Relaxed structures: Sr2AlTaO6

In Sr2AlTaO6, one O atom in 24 was replaced by S, Cl or Se. All runs used one cell of 40 atoms, in which the atoms and the lattice relaxed.

Sr2AlTaO6 (Fm-3m), relaxed in PBEsol+SOC (our DFT code):
{"group": "Fm-3m", "cell": {"a": 7.768}, "sites": [["Al", "4a", 0, 0, 0], ["O", "24e", 0, 0, 0.2456], ["Sr", "8c", 0.25, 0.25, 0.25], ["Ta", "4b", 0, 0, 0.5]]}

Sr2AlTaO6 (Fm-3m), relaxed in vdW-DF (SIESTA):
{"group": "Fm-3m", "cell": {"a": 7.924}, "sites": [["Al", "4a", 0, 0, 0], ["O", "24e", 0, 0, 0.2466], ["Sr", "8c", 0.25, 0.25, 0.25], ["Ta", "4b", 0, 0, 0.5]]}

S substituting for O in Sr2AlTaO6 (Fm-3m), 1 in 24, relaxed in HSE06 (our DFT code):
{"group": "P4mm", "cell": {"a": 7.738, "c": 8.181}, "sites": [["Al", "1a", 0, 0, 0.0002], ["Al", "1b", 0.5, 0.5, 0.0317], ["Al", "2c", 0, 0.5, 0.4833], ["O", "1a", 0, 0, 0.2512], ["O", "1a", 0, 0, 0.7442], ["O", "1b", 0.5, 0.5, 0.2487], ["O", "2c", 0, 0.5, 0.2514], ["O", "2c", 0, 0.5, 0.7588], ["O", "4e", 0, 0.2432, 0.9989], ["O", "4e", 0, 0.2546, 0.5004], ["O", "4f", 0.2442, 0.5, 0.4867], ["O", "4f", 0.2518, 0.5, 0.0239], ["S", "1b", 0.5, 0.5, 0.7641], ["Sr", "4d", 0.2398, 0.2398, 0.7443], ["Sr", "4d", 0.2477, 0.2477, 0.2448], ["Ta", "1a", 0, 0, 0.4945], ["Ta", "1b", 0.5, 0.5, 0.4795], ["Ta", "2c", 0, 0.5, 0.0014]]}

S substituting for O in Sr2AlTaO6 (Fm-3m), 1 in 24, relaxed in PBEsol (VASP):
{"group": "P4mm", "cell": {"a": 7.752, "c": 8.115}, "sites": [["Al", "1a", 0, 0, 0.9991], ["Al", "1b", 0.5, 0.5, 0.0303], ["Al", "2c", 0, 0.5, 0.4911], ["O", "1a", 0, 0, 0.2483], ["O", "1a", 0, 0, 0.7466], ["O", "1b", 0.5, 0.5, 0.2474], ["O", "2c", 0, 0.5, 0.2516], ["O", "2c", 0, 0.5, 0.7524], ["O", "4e", 0, 0.2434, 0.9971], ["O", "4e", 0, 0.2547, 0.5005], ["O", "4f", 0.2438, 0.5, 0.4869], ["O", "4f", 0.2525, 0.5, 0.0217], ["S", "1b", 0.5, 0.5, 0.7639], ["Sr", "4d", 0.2403, 0.2403, 0.7457], ["Sr", "4d", 0.2478, 0.2478, 0.2466], ["Ta", "1a", 0, 0, 0.4952], ["Ta", "1b", 0.5, 0.5, 0.4806], ["Ta", "2c", 0, 0.5, 0.002]]}

S substituting for O in Sr2AlTaO6 (Fm-3m), 1 in 24, relaxed in r2SCAN (our DFT code):
{"group": "P4mm", "cell": {"a": 7.757, "c": 8.151}, "sites": [["Al", "1a", 0, 0, 0.9999], ["Al", "1b", 0.5, 0.5, 0.0307], ["Al", "2c", 0, 0.5, 0.4876], ["O", "1a", 0, 0, 0.2495], ["O", "1a", 0, 0, 0.7456], ["O", "1b", 0.5, 0.5, 0.2477], ["O", "2c", 0, 0.5, 0.2516], ["O", "2c", 0, 0.5, 0.7551], ["O", "4e", 0, 0.2432, 0.998], ["O", "4e", 0, 0.2546, 0.5002], ["O", "4f", 0.2439, 0.5, 0.4865], ["O", "4f", 0.252, 0.5, 0.0226], ["S", "1b", 0.5, 0.5, 0.7636], ["Sr", "4d", 0.24, 0.24, 0.7455], ["Sr", "4d", 0.2476, 0.2476, 0.2462], ["Ta", "1a", 0, 0, 0.4949], ["Ta", "1b", 0.5, 0.5, 0.4798], ["Ta", "2c", 0, 0.5, 0.0019]]}

S substituting for O in Sr2AlTaO6 (Fm-3m), 1 in 24, relaxed in PBEsol+SOC (our DFT code):
{"group": "P4mm", "cell": {"a": 7.741, "c": 8.112}, "sites": [["Al", "1a", 0, 0, 0.9981], ["Al", "1b", 0.5, 0.5, 0.0306], ["Al", "2c", 0, 0.5, 0.4907], ["O", "1a", 0, 0, 0.2489], ["O", "1a", 0, 0, 0.7465], ["O", "1b", 0.5, 0.5, 0.2477], ["O", "2c", 0, 0.5, 0.2516], ["O", "2c", 0, 0.5, 0.753], ["O", "4e", 0, 0.2435, 0.9972], ["O", "4e", 0, 0.2545, 0.5007], ["O", "4f", 0.244, 0.5, 0.4868], ["O", "4f", 0.2522, 0.5, 0.0224], ["S", "1b", 0.5, 0.5, 0.764], ["Sr", "4d", 0.2402, 0.2402, 0.7453], ["Sr", "4d", 0.2478, 0.2478, 0.2463], ["Ta", "1a", 0, 0, 0.4949], ["Ta", "1b", 0.5, 0.5, 0.4803], ["Ta", "2c", 0, 0.5, 0.002]]}

S substituting for O in Sr2AlTaO6 (Fm-3m), 1 in 24, relaxed in vdW-DF (SIESTA):
{"group": "P4mm", "cell": {"a": 7.891, "c": 8.318}, "sites": [["Al", "1a", 0, 0, 0.0012], ["Al", "1b", 0.5, 0.5, 0.0297], ["Al", "2c", 0, 0.5, 0.485], ["O", "1a", 0, 0, 0.2516], ["O", "1a", 0, 0, 0.7445], ["O", "1b", 0.5, 0.5, 0.2475], ["O", "2c", 0, 0.5, 0.251], ["O", "2c", 0, 0.5, 0.7581], ["O", "4e", 0, 0.2438, 0.9991], ["O", "4e", 0, 0.2539, 0.5003], ["O", "4f", 0.245, 0.5, 0.4862], ["O", "4f", 0.2511, 0.5, 0.0216], ["S", "1b", 0.5, 0.5, 0.7619], ["Sr", "4d", 0.2404, 0.2404, 0.7463], ["Sr", "4d", 0.2473, 0.2473, 0.2461], ["Ta", "1a", 0, 0, 0.4956], ["Ta", "1b", 0.5, 0.5, 0.4788], ["Ta", "2c", 0, 0.5, 0.0016]]}

Se substituting for O in Sr2AlTaO6 (Fm-3m), 1 in 24, relaxed in HSE06 (our DFT code):
{"group": "P4mm", "cell": {"a": 7.691, "c": 8.541}, "sites": [["Al", "1a", 0, 0, 0.0285], ["Al", "1b", 0.5, 0.5, 0.0406], ["Al", "2c", 0, 0.5, 0.4623], ["O", "1a", 0, 0, 0.2513], ["O", "1a", 0, 0, 0.7213], ["O", "1b", 0.5, 0.5, 0.2527], ["O", "2c", 0, 0.5, 0.249], ["O", "2c", 0, 0.5, 0.7773], ["O", "4e", 0, 0.2408, 0.0039], ["O", "4e", 0, 0.2567, 0.4944], ["O", "4f", 0.2432, 0.5, 0.4811], ["O", "4f", 0.2523, 0.5, 0.0345], ["Se", "1b", 0.5, 0.5, 0.7659], ["Sr", "4d", 0.2334, 0.2334, 0.7413], ["Sr", "4d", 0.25, 0.25, 0.2425], ["Ta", "1a", 0, 0, 0.4891], ["Ta", "1b", 0.5, 0.5, 0.4752], ["Ta", "2c", 0, 0.5, 0.0037]]}

Se substituting for O in Sr2AlTaO6 (Fm-3m), 1 in 24, relaxed in PBEsol (VASP):
{"group": "P4mm", "cell": {"a": 7.728, "c": 8.325}, "sites": [["Al", "1a", 0, 0, 0.0092], ["Al", "1b", 0.5, 0.5, 0.0388], ["Al", "2c", 0, 0.5, 0.4765], ["O", "1a", 0, 0, 0.2496], ["O", "1a", 0, 0, 0.7369], ["O", "1b", 0.5, 0.5, 0.2507], ["O", "2c", 0, 0.5, 0.2507], ["O", "2c", 0, 0.5, 0.7635], ["O", "4e", 0, 0.242, 0.9987], ["O", "4e", 0, 0.2556, 0.4988], ["O", "4f", 0.2431, 0.5, 0.4837], ["O", "4f", 0.2521, 0.5, 0.0308], ["Se", "1b", 0.5, 0.5, 0.7672], ["Sr", "4d", 0.2351, 0.2351, 0.7422], ["Sr", "4d", 0.2487, 0.2487, 0.2441], ["Ta", "1a", 0, 0, 0.4915], ["Ta", "1b", 0.5, 0.5, 0.4776], ["Ta", "2c", 0, 0.5, 0.0019]]}

Se substituting for O in Sr2AlTaO6 (Fm-3m), 1 in 24, relaxed in r2SCAN (our DFT code):
{"group": "P4mm", "cell": {"a": 7.711, "c": 8.485}, "sites": [["Al", "1a", 0, 0, 0.0248], ["Al", "1b", 0.5, 0.5, 0.0397], ["Al", "2c", 0, 0.5, 0.4656], ["O", "1a", 0, 0, 0.2502], ["O", "1a", 0, 0, 0.7249], ["O", "1b", 0.5, 0.5, 0.2518], ["O", "2c", 0, 0.5, 0.2495], ["O", "2c", 0, 0.5, 0.7734], ["O", "4e", 0, 0.2408, 0.002], ["O", "4e", 0, 0.2567, 0.4952], ["O", "4f", 0.2429, 0.5, 0.4817], ["O", "4f", 0.2524, 0.5, 0.0331], ["Se", "1b", 0.5, 0.5, 0.7659], ["Sr", "4d", 0.2338, 0.2338, 0.7427], ["Sr", "4d", 0.2496, 0.2496, 0.2438], ["Ta", "1a", 0, 0, 0.4902], ["Ta", "1b", 0.5, 0.5, 0.476], ["Ta", "2c", 0, 0.5, 0.0029]]}

Se substituting for O in Sr2AlTaO6 (Fm-3m), 1 in 24, relaxed in PBEsol+SOC (our DFT code):
{"group": "P4mm", "cell": {"a": 7.717, "c": 8.323}, "sites": [["Al", "1a", 0, 0, 0.0086], ["Al", "1b", 0.5, 0.5, 0.039], ["Al", "2c", 0, 0.5, 0.4758], ["O", "1a", 0, 0, 0.2501], ["O", "1a", 0, 0, 0.7369], ["O", "1b", 0.5, 0.5, 0.2511], ["O", "2c", 0, 0.5, 0.2508], ["O", "2c", 0, 0.5, 0.7642], ["O", "4e", 0, 0.2421, 0.9989], ["O", "4e", 0, 0.2554, 0.4991], ["O", "4f", 0.2433, 0.5, 0.4838], ["O", "4f", 0.2518, 0.5, 0.0316], ["Se", "1b", 0.5, 0.5, 0.7673], ["Sr", "4d", 0.235, 0.235, 0.7414], ["Sr", "4d", 0.2487, 0.2487, 0.2436], ["Ta", "1a", 0, 0, 0.4911], ["Ta", "1b", 0.5, 0.5, 0.4774], ["Ta", "2c", 0, 0.5, 0.0018]]}

Se substituting for O in Sr2AlTaO6 (Fm-3m), 1 in 24, relaxed in vdW-DF (SIESTA):
{"group": "P4mm", "cell": {"a": 7.844, "c": 8.672}, "sites": [["Al", "1a", 0, 0, 0.0263], ["Al", "1b", 0.5, 0.5, 0.0385], ["Al", "2c", 0, 0.5, 0.4641], ["O", "1a", 0, 0, 0.2519], ["O", "1a", 0, 0, 0.7237], ["O", "1b", 0.5, 0.5, 0.2513], ["O", "2c", 0, 0.5, 0.2492], ["O", "2c", 0, 0.5, 0.7759], ["O", "4e", 0, 0.2414, 0.0032], ["O", "4e", 0, 0.2559, 0.4951], ["O", "4f", 0.244, 0.5, 0.481], ["O", "4f", 0.2515, 0.5, 0.0321], ["Se", "1b", 0.5, 0.5, 0.7641], ["Sr", "4d", 0.2342, 0.2342, 0.7436], ["Sr", "4d", 0.2492, 0.2492, 0.2437], ["Ta", "1a", 0, 0, 0.4909], ["Ta", "1b", 0.5, 0.5, 0.4741], ["Ta", "2c", 0, 0.5, 0.0031]]}
